Relaxed structures: Sc4ZrNi2Bi

In Sc4ZrNi2Bi, one Bi atom in 4 was replaced by Mg or Sb. All runs used one cell of 32 atoms, in which the atoms and the lattice relaxed.

Mg substituting for Bi in Sc4ZrNi2Bi (Fmmm), 1 in 4, relaxed in r2SCAN:
{"group": "C222", "cell": {"a": 9.805, "b": 13.706, "c": 9.807}, "sites": [["Bi", "2b", 0, 0.5, 0], ["Bi", "2c", 0, 0.5, 0.5], ["Bi", "2d", 0, 0, 0.5], ["Mg", "2a", 0, 0, 0], ["Ni", "4k", 0.25, 0.25, 0.1203], ["Ni", "4k", 0.25, 0.25, 0.3888], ["Ni", "8l", 0.1162, 0.2516, 0.7497], ["Sc", "8l", 0.0862, 0.1201, 0.2509], ["Sc", "8l", 0.0935, 0.3825, 0.2485], ["Sc", "8l", 0.2479, 0.1171, 0.595], ["Sc", "8l", 0.2496, 0.3799, 0.9148], ["Zr", "4g", 0, 0.2455, 0], ["Zr", "4h", 0, 0.2532, 0.5]]}

Mg substituting for Bi in Sc4ZrNi2Bi (Fmmm), 1 in 4, relaxed in PBEsol:
{"group": "C222", "cell": {"a": 9.746, "b": 13.459, "c": 9.764}, "sites": [["Bi", "2b", 0, 0.5, 0], ["Bi", "2c", 0, 0.5, 0.5], ["Bi", "2d", 0, 0, 0.5], ["Mg", "2a", 0, 0, 0], ["Ni", "4k", 0.25, 0.25, 0.1218], ["Ni", "4k", 0.25, 0.25, 0.3872], ["Ni", "8l", 0.1173, 0.2512, 0.7506], ["Sc", "8l", 0.0865, 0.1201, 0.2509], ["Sc", "8l", 0.0926, 0.3828, 0.249], ["Sc", "8l", 0.2485, 0.1171, 0.5945], ["Sc", "8l", 0.2497, 0.3799, 0.9146], ["Zr", "4g", 0, 0.2465, 0], ["Zr", "4h", 0, 0.2525, 0.5]]}

Mg substituting for Bi in Sc4ZrNi2Bi (Fmmm), 1 in 4, relaxed in HSE06:
{"group": "C222", "cell": {"a": 9.658, "b": 14.133, "c": 9.656}, "sites": [["Bi", "2b", 0, 0.5, 0], ["Bi", "2c", 0, 0.5, 0.5], ["Bi", "2d", 0, 0, 0.5], ["Mg", "2a", 0, 0, 0], ["Ni", "4k", 0.25, 0.25, 0.1197], ["Ni", "4k", 0.25, 0.25, 0.3909], ["Ni", "8l", 0.1149, 0.2519, 0.7488], ["Sc", "8l", 0.0822, 0.1182, 0.2492], ["Sc", "8l", 0.0937, 0.3841, 0.2487], ["Sc", "8l", 0.248, 0.1158, 0.595], ["Sc", "8l", 0.2486, 0.1181, 0.9191], ["Zr", "4g", 0, 0.2481, 0], ["Zr", "4h", 0, 0.2522, 0.5]]}

Mg substituting for Bi in Sc4ZrNi2Bi (Fmmm), 1 in 4, relaxed in HSE12:
{"group": "C222", "cell": {"a": 9.602, "b": 14.273, "c": 9.594}, "sites": [["Bi", "2b", 0, 0.5, 0], ["Bi", "2c", 0, 0.5, 0.5], ["Bi", "2d", 0, 0, 0.5], ["Mg", "2a", 0, 0, 0], ["Ni", "4k", 0.25, 0.25, 0.1199], ["Ni", "4k", 0.25, 0.25, 0.3916], ["Ni", "8l", 0.1149, 0.2518, 0.7485], ["Sc", "8l", 0.0809, 0.1175, 0.2485], ["Sc", "8l", 0.0935, 0.3843, 0.2491], ["Sc", "8l", 0.248, 0.1174, 0.9207], ["Sc", "8l", 0.2485, 0.1156, 0.5949], ["Zr", "4g", 0, 0.2483, 0], ["Zr", "4h", 0, 0.2513, 0.5]]}

Sb substituting for Bi in Sc4ZrNi2Bi (Fmmm), 1 in 4, relaxed in r2SCAN:
{"group": "C222", "cell": {"a": 9.824, "b": 13.481, "c": 9.828}, "sites": [["Bi", "2b", 0, 0.5, 0], ["Bi", "2c", 0, 0.5, 0.5], ["Bi", "2d", 0, 0, 0.5], ["Ni", "4k", 0.25, 0.25, 0.1143], ["Ni", "4k", 0.25, 0.25, 0.3853], ["Ni", "8l", 0.1145, 0.25, 0.7507], ["Sb", "2a", 0, 0, 0], ["Sc", "8l", 0.0914, 0.1153, 0.2477], ["Sc", "8l", 0.0933, 0.3831, 0.25], ["Sc", "8l", 0.2479, 0.1153, 0.9087], ["Sc", "8l", 0.2498, 0.3831, 0.5936], ["Zr", "4g", 0, 0.2494, 0], ["Zr", "4h", 0, 0.2493, 0.5]]}

Sb substituting for Bi in Sc4ZrNi2Bi (Fmmm), 1 in 4, relaxed in PBEsol:
{"group": "C222", "cell": {"a": 9.764, "b": 13.274, "c": 9.76}, "sites": [["Bi", "2b", 0, 0.5, 0], ["Bi", "2c", 0, 0.5, 0.5], ["Bi", "2d", 0, 0, 0.5], ["Ni", "4k", 0.25, 0.25, 0.1162], ["Ni", "4k", 0.25, 0.25, 0.3837], ["Ni", "8l", 0.1164, 0.25, 0.7509], ["Sb", "2a", 0, 0, 0], ["Sc", "8l", 0.0908, 0.1152, 0.2476], ["Sc", "8l", 0.0926, 0.383, 0.2501], ["Sc", "8l", 0.2478, 0.1152, 0.9096], ["Sc", "8l", 0.2498, 0.3831, 0.593], ["Zr", "4g", 0, 0.2493, 0], ["Zr", "4h", 0, 0.2492, 0.5]]}

Sb substituting for Bi in Sc4ZrNi2Bi (Fmmm), 1 in 4, relaxed in HSE06:
{"group": "C222", "cell": {"a": 9.739, "b": 13.692, "c": 9.744}, "sites": [["Bi", "2b", 0, 0.5, 0], ["Bi", "2c", 0, 0.5, 0.5], ["Bi", "2d", 0, 0, 0.5], ["Ni", "4k", 0.25, 0.25, 0.1121], ["Ni", "4k", 0.25, 0.25, 0.3874], ["Ni", "8l", 0.1121, 0.25, 0.7506], ["Sb", "2a", 0, 0, 0], ["Sc", "8l", 0.0921, 0.1131, 0.2476], ["Sc", "8l", 0.0943, 0.3853, 0.2502], ["Sc", "8l", 0.2477, 0.1132, 0.9078], ["Sc", "8l", 0.2497, 0.3853, 0.5946], ["Zr", "4g", 0, 0.2499, 0], ["Zr", "4h", 0, 0.2493, 0.5]]}

Sb substituting for Bi in Sc4ZrNi2Bi (Fmmm), 1 in 4, relaxed in HSE12:
{"group": "C222", "cell": {"a": 9.698, "b": 13.766, "c": 9.708}, "sites": [["Bi", "2b", 0, 0.5, 0], ["Bi", "2c", 0, 0.5, 0.5], ["Bi", "2d", 0, 0, 0.5], ["Ni", "4k", 0.25, 0.25, 0.1115], ["Ni", "4k", 0.25, 0.25, 0.3879], ["Ni", "8l", 0.1114, 0.25, 0.7505], ["Sb", "2a", 0, 0, 0], ["Sc", "8l", 0.0923, 0.1125, 0.2475], ["Sc", "8l", 0.0944, 0.3859, 0.2502], ["Sc", "8l", 0.2477, 0.1126, 0.9077], ["Sc", "8l", 0.2497, 0.3858, 0.5945], ["Zr", "4g", 0, 0.25, 0], ["Zr", "4h", 0, 0.2492, 0.5]]}
